Relaxed structures: C2/c Ba2ZnO3(001) on Pm-3m BaSnO3(100)

2 cells of Ba2ZnO3(001) on 4 of BaSnO3(100), with [100] along [011]; the film is strained by +2.9% and +0.5% in the plane and −1.2% along its normal. The learned potential PET-MAD placed the film on the substrate, for up to three pairs of terminations. DFT then relaxed up to 6 Å on each side of the interface, with the rest of the substrate held and the rest of the film rigid, and the same atoms of each slab alone.

The interface (44 Ba, 96 O, 20 Sn and 12 Zn atoms), relaxed in r2SCAN+rVV10:
172
Lattice="4.1233 4.1233 0 -8.2465 8.2465 0 0 0 51.2" pbc="T T F"
O 2.059 2.06 6.663
O -2.065 6.183 6.663
O 2.059 6.183 6.663
O -2.065 10.307 6.663
Ba -4.122 4.122 6.787
Ba 0.001 4.122 6.787
Ba -8.245 8.245 6.787
Ba -4.122 8.245 6.787
O 0 2.06 8.723
Sn 2.06 2.059 8.702
O -2.061 4.122 8.724
O 2.062 4.122 8.724
O -4.123 6.183 8.723
Sn -2.063 6.183 8.702
O 0 6.183 8.723
Sn 2.061 6.183 8.702
O -6.184 8.245 8.724
O -2.061 8.245 8.724
O -4.123 10.306 8.723
Sn -2.063 10.306 8.702
O -2.063 2.062 10.773
O 2.061 2.062 10.773
Ba -0.003 4.12 10.802
Ba 4.121 4.12 10.802
O -6.186 6.185 10.773
O -2.063 6.185 10.773
Ba -4.126 8.244 10.802
Ba -0.002 8.244 10.802
Sn -2.062 2.062 12.836
O 0 2.062 12.836
Sn 2.062 2.062 12.836
O -2.062 4.123 12.836
O 2.062 4.123 12.836
Sn -6.185 6.185 12.836
O -4.123 6.185 12.836
Sn -2.062 6.185 12.836
O 0 6.185 12.836
O -6.185 8.246 12.836
O -2.062 8.246 12.836
O -4.123 10.308 12.836
Ba 0 0 14.898
O -2.062 2.062 14.898
O 2.062 2.062 14.898
Ba -4.123 4.123 14.898
Ba 0 4.123 14.898
O -6.185 6.185 14.898
O -2.062 6.185 14.898
Ba -4.123 8.246 14.898
Sn -2.062 2.062 16.959
O 0 2.062 16.959
Sn 2.062 2.062 16.959
O -2.062 4.123 16.959
O 2.062 4.123 16.959
Sn -6.185 6.185 16.959
O -4.123 6.185 16.959
Sn -2.062 6.185 16.959
O 0 6.185 16.959
O -6.185 8.246 16.959
O -2.062 8.246 16.959
O -4.123 10.308 16.959
Ba 0 0 19.021
O -2.062 2.062 19.021
O 2.062 2.062 19.021
Ba -4.123 4.123 19.021
Ba 0 4.123 19.021
O -6.185 6.185 19.021
O -2.062 6.185 19.021
Ba -4.123 8.246 19.021
O -0.002 2.059 21.097
O -2.064 4.125 21.063
O 2.057 4.119 21.1
Sn -6.184 6.193 21.074
O -4.118 6.19 21.1
Sn -2.057 6.185 21.088
O -0.002 6.182 21.052
Sn 2.055 6.185 21.073
O -6.181 8.25 21.052
O -2.058 8.249 21.097
Sn -6.183 10.304 21.087
O -4.124 10.312 21.062
Ba -4.12 4.129 23.126
Ba -0.017 4.11 23.133
Ba 4.119 4.119 23.126
O -6.223 6.235 23.12
O 2.014 6.223 23.118
Ba -4.109 8.264 23.136
O -2.006 6.157 23.158
O -6.153 10.254 23.158
O 2.047 4.112 25.094
O -4.11 6.199 25.088
O -0.043 2.034 25.156
Sn 2.044 2.064 25.237
Sn 2.029 6.144 25.167
Sn -6.14 6.219 25.171
Sn -2.065 6.205 25.237
O -2.034 8.292 25.161
O -2.107 4.085 25.27
O -0.004 6.157 25.263
O -6.156 8.252 25.267
O -4.083 10.355 25.277
O 1.984 2.14 27.248
Ba -0.154 4 27.238
Ba 4.061 4.104 27.169
Ba -4.102 4.175 27.171
O -2.135 6.261 27.248
O 2.124 5.981 27.255
O -5.964 6.128 27.258
Ba -3.999 8.412 27.259
Zn 1.426 6.039 28.998
Zn -6.066 6.84 28.995
O -2.575 3.655 29.603
O -3.69 10.746 29.55
O 0.442 4.688 29.826
O -4.742 7.822 29.856
Zn -0.959 3.409 30.743
Zn -3.392 9.198 30.743
Ba 2.406 3.327 30.859
Ba -3.405 5.799 30.878
O 0.055 1.802 31.127
O -1.895 8.052 31.158
Ba 0.157 6.379 31.904
Ba -6.414 8.09 31.921
O -1.899 4.101 32.399
O -3.961 10.286 32.399
O 1.577 4.408 33.187
O -4.608 6.469 33.187
Ba -0.337 2.34 33.724
Ba -2.398 8.525 33.724
O -0.321 6.841 34.45
O -6.506 8.902 34.45
Ba -2.889 4.883 34.681
Ba -4.951 11.068 34.681
Zn 0.859 5.274 34.814
Zn -5.326 7.335 34.814
O -0.324 4.113 35.875
O 2.532 5.398 35.895
O -3.652 7.46 35.895
O -2.385 10.298 35.875
Zn -1.476 2.947 36.963
Zn -3.538 9.132 36.963
Ba -1.073 6.714 37.097
Ba -7.258 8.775 37.097
O -3.063 4.091 37.328
O -5.125 10.276 37.328
Ba 1.445 4.131 38.052
Ba -4.74 6.193 38.052
O -0.539 2.289 38.581
O -2.601 8.474 38.581
O -0.324 5.68 39.383
O -6.509 7.742 39.383
Ba -2.304 3.81 39.94
Ba -4.366 9.995 39.94
O 2.183 3.82 40.639
O -4.002 5.882 40.639
Ba 0.207 1.264 40.836
Ba -1.855 7.449 40.836
Zn 0.605 5.025 41.017
Zn -5.58 7.087 41.017
O -0.515 3.879 42.135
O 0.72 6.689 42.091
O -5.465 8.75 42.091
O -2.577 10.063 42.135
Zn -1.683 2.689 43.248
Ba 2.027 3.082 43.223
Ba -4.158 5.144 43.223
Zn -3.745 8.874 43.248
O -0.547 1.065 43.413
O -2.608 7.249 43.413
Ba -0.719 5.731 44.213
Ba -6.904 7.793 44.213
O -2.405 3.931 44.522
O -4.467 10.116 44.522

The strained slab of C2/c Ba2ZnO3(001) alone (24 Ba, 36 O and 12 Zn atoms), relaxed in r2SCAN+rVV10:
72
Lattice="4.1233 4.1233 0 -8.2465 8.2465 0 0 0 30.72" pbc="T T F"
O -0.133 6.223 6.731
O -6.318 8.284 6.731
Ba -1.938 4.52 7.048
Ba -3.999 10.704 7.049
O 2.741 4.348 7.843
O -3.443 6.411 7.844
Ba 0.714 1.786 8.047
Zn 1.12 5.495 7.995
Zn -5.066 7.556 7.996
Ba -1.346 7.971 8.048
O -2.869 3.104 9.148
O -0.063 4.337 9.135
O -6.248 6.398 9.135
O -4.932 9.289 9.149
Zn -1.213 3.205 10.239
Zn -3.275 9.389 10.239
Ba 2.544 3.613 10.412
Ba -3.64 5.675 10.412
O 0.007 1.631 10.61
O -2.055 7.815 10.611
Ba 0.005 6.124 11.312
Ba -6.181 8.184 11.312
O -1.905 4.111 11.873
O -3.966 10.296 11.873
O 1.571 4.418 12.66
O -4.614 6.479 12.66
Ba -0.342 2.35 13.198
Ba -2.404 8.535 13.198
O -0.327 6.851 13.923
O -6.512 8.912 13.923
Ba -2.895 4.893 14.155
Ba -4.957 11.078 14.155
Zn 0.853 5.284 14.287
Zn -5.332 7.345 14.287
O -0.329 4.123 15.348
O -2.391 10.308 15.348
O 2.527 5.408 15.368
O -3.658 7.47 15.368
Zn -1.482 2.957 16.436
Zn -3.543 9.142 16.436
Ba -1.079 6.724 16.57
Ba -7.264 8.785 16.57
O -3.069 4.101 16.801
O -5.131 10.286 16.801
Ba 1.439 4.141 17.526
Ba -4.746 6.203 17.526
O -0.545 2.299 18.054
O -2.606 8.484 18.054
O -0.329 5.69 18.856
O -6.514 7.752 18.856
Ba -2.31 3.82 19.413
Ba -4.372 10.005 19.413
O 2.178 3.83 20.112
O -4.007 5.891 20.112
Ba 0.201 1.274 20.309
Ba -1.861 7.459 20.309
Zn 0.599 5.035 20.491
Zn -5.585 7.097 20.491
O -0.521 3.888 21.608
O 0.714 6.699 21.564
O -5.471 8.76 21.564
O -2.582 10.073 21.608
Zn -1.689 2.699 22.721
Ba 2.021 3.092 22.696
Ba -4.164 5.154 22.696
Zn -3.751 8.884 22.721
O -0.552 1.074 22.886
O -2.614 7.259 22.886
Ba -0.725 5.741 23.686
Ba -6.91 7.803 23.686
O -2.411 3.941 23.996
O -4.472 10.126 23.996
